Relaxed structures: P4/nmm ZrS(001) on R-3m RbSmSe2(11-20)

9 cells of ZrS(001) on 2 of RbSmSe2(11-20), with [120] along [1-10-1]; the film is strained by +3.8% and −2.5% in the plane and −0.4% along its normal. The learned potential PET-MAD placed the film on the substrate, for up to three pairs of terminations. DFT then relaxed up to 6 Å on each side of the interface, with the rest of the substrate held and the rest of the film rigid, and the same atoms of each slab alone.

The interface (18 Rb, 54 S, 36 Se, 18 Sm and 54 Zr atoms), relaxed in r2SCAN+rVV10:
180
Lattice="2.4762 7.9088 0 -12.3812 7.9088 0 0 0 48" pbc="T T F"
Rb -12.379 7.912 6.768
Rb -4.95 7.912 6.768
Se -7.628 5.393 6.991
Se -0.199 5.393 6.991
Se -9.698 10.423 6.991
Se -2.269 10.423 6.991
Sm -2.473 3.957 7.486
Sm -7.425 11.865 7.486
Sm -6.188 3.955 8.983
Rb -8.664 7.907 9.042
Rb -1.235 7.907 9.042
Sm -11.14 11.864 8.983
Se -1.169 2.309 9.217
Se -3.781 5.601 9.214
Se -6.122 10.218 9.217
Se -8.734 13.51 9.214
Se -7.44 5.471 11.233
Se -0.011 5.471 11.233
Se -9.892 10.346 11.233
Se -2.463 10.346 11.233
Sm -2.475 3.956 11.34
Rb -12.377 7.908 11.285
Rb -4.948 7.908 11.285
Sm -7.428 11.865 11.34
Se -1.238 2.362 13.328
Sm -6.191 3.954 13.328
Sm 1.238 3.954 13.328
Se -3.714 5.546 13.328
Rb -8.667 7.909 13.328
Rb -1.238 7.909 13.328
Se -6.191 10.271 13.328
Se -8.667 13.455 13.328
Rb 0 0 15.473
Sm -2.476 3.954 15.473
Se -7.429 5.546 15.473
Se 0 5.546 15.473
Rb -4.953 7.909 15.473
Se -9.905 10.271 15.473
Se -2.476 10.271 15.473
Sm -7.429 11.863 15.473
Se -1.238 2.362 17.617
Sm -6.191 3.954 17.617
Sm 1.238 3.954 17.617
Se -3.714 5.546 17.617
Rb -8.667 7.909 17.617
Rb -1.238 7.909 17.617
Se -6.191 10.271 17.617
Se -8.667 13.455 17.617
Rb 0.001 0 19.705
Sm -2.48 3.971 19.694
Se -0.015 5.554 19.696
Rb -4.956 7.903 19.722
Se -9.895 10.265 19.703
Sm -7.429 11.842 19.695
Se -7.421 5.516 19.779
Se -2.485 10.29 19.766
Se -1.263 2.329 21.825
Se -8.645 13.487 21.832
Sm 1.229 3.961 21.895
Se -3.754 5.552 21.876
Rb -8.592 7.862 21.927
Rb -1.32 7.942 21.898
Se -6.161 10.243 21.873
Sm -3.712 11.845 21.992
Sm -2.449 3.916 23.8
Se -0.173 5.561 23.768
Rb 2.461 7.911 23.791
Se -9.766 10.268 23.77
Sm -7.466 11.878 23.792
Rb -4.953 7.894 23.992
Se -7.467 5.438 24.131
Se -2.419 10.321 24.119
S -2.327 2.663 26.533
S -4.82 5.321 26.545
S -7.499 13.018 26.543
S -4.995 10.387 26.568
S -2.437 7.841 26.717
S -7.384 7.87 26.725
S -9.86 15.745 26.888
Zr -7.367 5.141 26.997
S 0.068 5.278 26.956
S -9.88 10.382 26.974
Zr -2.458 10.579 27.002
Zr -2.42 5.267 27.431
Zr -9.825 7.643 27.423
Zr -4.91 7.845 27.441
Zr 0.007 8.013 27.417
Zr -7.389 10.44 27.444
Zr 0.041 2.648 27.5
Zr -9.864 13.012 27.51
Zr -2.448 2.582 29.347
Zr -4.922 5.19 29.277
Zr -4.896 10.489 29.293
Zr -7.374 7.816 29.418
Zr -2.438 7.864 29.412
Zr -7.363 13.099 29.362
Zr -9.86 15.764 29.517
Zr 0.039 5.176 29.569
Zr -9.854 10.53 29.579
S -2.444 10.496 29.939
S -7.367 5.187 29.96
S -2.478 5.228 30.024
S -4.905 7.839 30.022
S 0.032 7.844 30.007
S -9.846 7.85 30.003
S -7.339 10.45 30.031
S 0.004 2.563 30.085
S -9.821 13.14 30.091
S -2.43 2.567 32.27
S -4.906 5.203 32.27
S 0.046 5.203 32.27
S -7.383 7.839 32.27
S -2.43 7.839 32.27
S -9.859 10.475 32.27
S -4.906 10.475 32.27
S -7.383 13.112 32.27
S -9.859 15.748 32.27
Zr 0.047 2.569 32.88
Zr -7.382 5.205 32.88
Zr -2.429 5.205 32.88
Zr -9.858 7.841 32.88
Zr -4.905 7.841 32.88
Zr 0.047 7.841 32.88
Zr -7.382 10.478 32.88
Zr -2.429 10.478 32.88
Zr -9.858 13.114 32.88
Zr -2.431 2.568 34.951
Zr -4.907 5.204 34.951
Zr 0.046 5.204 34.951
Zr -7.383 7.84 34.951
Zr -2.43 7.84 34.951
Zr -9.859 10.476 34.951
Zr -4.907 10.476 34.951
Zr -7.383 13.113 34.951
Zr -9.859 15.749 34.951
S 0.045 2.564 35.56
S -7.384 5.201 35.56
S -2.431 5.201 35.56
S -9.86 7.837 35.56
S -4.907 7.837 35.56
S 0.045 7.837 35.56
S -7.384 10.473 35.56
S -2.431 10.473 35.56
S -9.86 13.11 35.56
S -2.432 2.553 37.868
S -4.909 5.189 37.868
S 0.044 5.189 37.868
S -7.385 7.826 37.868
S -2.432 7.826 37.868
S -9.861 10.462 37.868
S -4.909 10.462 37.868
S -7.385 13.098 37.868
S -9.861 15.735 37.868
Zr 0.045 2.556 38.571
Zr -7.384 5.192 38.571
Zr -2.432 5.192 38.571
Zr -9.86 7.828 38.571
Zr -4.908 7.828 38.571
Zr 0.045 7.828 38.571
Zr -7.384 10.465 38.571
Zr -2.432 10.465 38.571
Zr -9.86 13.101 38.571
Zr -2.437 2.554 40.509
Zr -4.913 5.191 40.509
Zr 0.039 5.191 40.509
Zr -7.39 7.827 40.509
Zr -2.437 7.827 40.509
Zr -9.866 10.463 40.509
Zr -4.913 10.463 40.509
Zr -7.39 13.099 40.509
Zr -9.866 15.736 40.509
S 0.039 2.552 41.236
S -7.39 5.188 41.236
S -2.438 5.189 41.236
S -9.867 7.825 41.236
S -4.914 7.825 41.236
S 0.038 7.825 41.236
S -7.39 10.461 41.236
S -2.438 10.461 41.236
S -9.867 13.097 41.236

The slab of R-3m RbSmSe2(11-20) alone (18 Rb, 36 Se and 18 Sm atoms), relaxed in r2SCAN+rVV10:
72
Lattice="2.4762 7.9088 0 -12.3812 7.9088 0 0 0 30.72" pbc="T T F"
Rb -12.379 7.912 6.654
Rb -4.95 7.912 6.654
Se -7.628 5.393 6.877
Se -0.199 5.393 6.877
Se -9.698 10.423 6.877
Se -2.269 10.423 6.877
Sm -2.473 3.957 7.372
Sm -7.425 11.865 7.372
Sm -6.188 3.955 8.869
Rb -8.664 7.907 8.928
Rb -1.235 7.907 8.928
Sm -11.14 11.864 8.869
Se -1.169 2.309 9.103
Se -3.781 5.601 9.1
Se -6.122 10.218 9.103
Se -8.734 13.51 9.1
Se -7.44 5.471 11.119
Se -0.011 5.471 11.119
Se -9.892 10.346 11.119
Se -2.463 10.346 11.119
Sm -2.475 3.956 11.226
Rb -12.377 7.908 11.171
Rb -4.948 7.908 11.171
Sm -7.428 11.865 11.226
Se -1.238 2.362 13.215
Sm -6.191 3.954 13.215
Sm 1.238 3.954 13.215
Se -3.714 5.546 13.215
Rb -8.667 7.909 13.215
Rb -1.238 7.909 13.215
Se -6.191 10.271 13.215
Se -8.667 13.455 13.215
Rb 0 0 15.359
Sm -2.476 3.954 15.359
Se -7.429 5.546 15.359
Se 0 5.546 15.359
Rb -4.953 7.909 15.359
Se -9.905 10.271 15.359
Se -2.476 10.271 15.359
Sm -7.429 11.863 15.359
Se -1.238 2.362 17.504
Sm -6.191 3.954 17.504
Sm 1.238 3.954 17.504
Se -3.714 5.546 17.504
Rb -8.667 7.909 17.504
Rb -1.238 7.909 17.504
Se -6.191 10.271 17.504
Se -8.667 13.455 17.504
Rb 0.001 0 19.589
Sm -2.476 3.954 19.559
Se -7.43 5.523 19.647
Se -0.002 5.523 19.647
Rb -4.95 7.909 19.59
Se -9.903 10.295 19.647
Se -2.474 10.295 19.647
Sm -7.429 11.863 19.559
Se -1.196 2.288 21.723
Se -3.756 5.621 21.723
Se -6.149 10.197 21.723
Se -8.709 13.53 21.723
Sm -6.191 3.955 21.931
Sm 1.238 3.955 21.931
Rb -8.667 7.909 21.857
Rb -1.238 7.909 21.856
Sm -2.476 3.955 23.521
Sm -7.429 11.864 23.521
Se -7.596 5.459 23.957
Se -0.168 5.459 23.957
Se -9.738 10.36 23.957
Se -2.309 10.359 23.957
Rb -12.378 7.911 24.174
Rb -4.946 7.912 24.173

The strained slab of P4/nmm ZrS(001) alone (54 S and 54 Zr atoms), relaxed in r2SCAN+rVV10:
108
Lattice="2.4762 7.9088 0 -12.3812 7.9088 0 0 0 28" pbc="T T F"
S -2.432 2.571 6.792
S -4.909 5.208 6.792
S 0.044 5.208 6.792
S -7.385 7.844 6.792
S -2.432 7.844 6.792
S -9.861 10.48 6.792
S -4.909 10.48 6.792
S -7.385 13.117 6.792
S -9.861 15.753 6.792
Zr 0.043 2.572 7.507
Zr -7.385 5.209 7.507
Zr -2.433 5.209 7.507
Zr -9.862 7.845 7.507
Zr -4.909 7.845 7.507
Zr 0.043 7.845 7.507
Zr -7.385 10.481 7.507
Zr -2.433 10.481 7.507
Zr -9.862 13.117 7.507
Zr -2.428 2.571 9.52
Zr -4.904 5.207 9.52
Zr 0.048 5.207 9.52
Zr -7.38 7.843 9.52
Zr -2.428 7.843 9.52
Zr -9.857 10.479 9.52
Zr -4.904 10.479 9.52
Zr -7.381 13.116 9.52
Zr -9.857 15.752 9.52
S 0.048 2.572 10.118
S -7.381 5.208 10.118
S -2.428 5.208 10.118
S -9.857 7.844 10.118
S -4.904 7.844 10.118
S 0.048 7.844 10.118
S -7.381 10.48 10.118
S -2.428 10.48 10.118
S -9.857 13.117 10.118
S -2.432 2.571 12.357
S -4.908 5.207 12.357
S 0.044 5.207 12.357
S -7.385 7.843 12.357
S -2.432 7.843 12.357
S -9.861 10.479 12.357
S -4.908 10.479 12.357
S -7.385 13.116 12.357
S -9.861 15.752 12.357
Zr 0.045 2.573 12.967
Zr -7.384 5.209 12.967
Zr -2.431 5.209 12.967
Zr -9.86 7.846 12.967
Zr -4.908 7.846 12.967
Zr 0.045 7.845 12.967
Zr -7.384 10.482 12.967
Zr -2.431 10.482 12.967
Zr -9.86 13.118 12.967
Zr -2.433 2.572 15.038
Zr -4.909 5.208 15.038
Zr 0.044 5.208 15.038
Zr -7.385 7.844 15.038
Zr -2.433 7.844 15.038
Zr -9.861 10.48 15.038
Zr -4.909 10.48 15.038
Zr -7.385 13.117 15.038
Zr -9.861 15.753 15.038
S 0.043 2.568 15.647
S -7.386 5.205 15.647
S -2.433 5.205 15.647
S -9.862 7.841 15.647
S -4.91 7.841 15.647
S 0.043 7.841 15.647
S -7.386 10.477 15.647
S -2.433 10.477 15.647
S -9.862 13.113 15.647
S -2.434 2.557 17.955
S -4.911 5.194 17.955
S 0.042 5.194 17.955
S -7.387 7.83 17.955
S -2.434 7.83 17.955
S -9.863 10.466 17.955
S -4.911 10.466 17.955
S -7.387 13.102 17.955
S -9.863 15.739 17.955
Zr 0.042 2.56 18.658
Zr -7.386 5.196 18.658
Zr -2.434 5.196 18.658
Zr -9.863 7.832 18.658
Zr -4.91 7.832 18.658
Zr 0.042 7.832 18.658
Zr -7.386 10.469 18.658
Zr -2.434 10.469 18.658
Zr -9.863 13.105 18.658
Zr -2.439 2.558 20.596
Zr -4.916 5.194 20.596
Zr 0.037 5.194 20.596
Zr -7.392 7.831 20.596
Zr -2.439 7.831 20.596
Zr -9.868 10.467 20.596
Zr -4.916 10.467 20.596
Zr -7.392 13.103 20.596
Zr -9.868 15.74 20.596
S 0.036 2.556 21.322
S -7.392 5.192 21.322
S -2.44 5.192 21.322
S -9.869 7.829 21.322
S -4.916 7.829 21.322
S 0.036 7.829 21.322
S -7.392 10.465 21.322
S -2.44 10.465 21.322
S -9.869 13.101 21.322
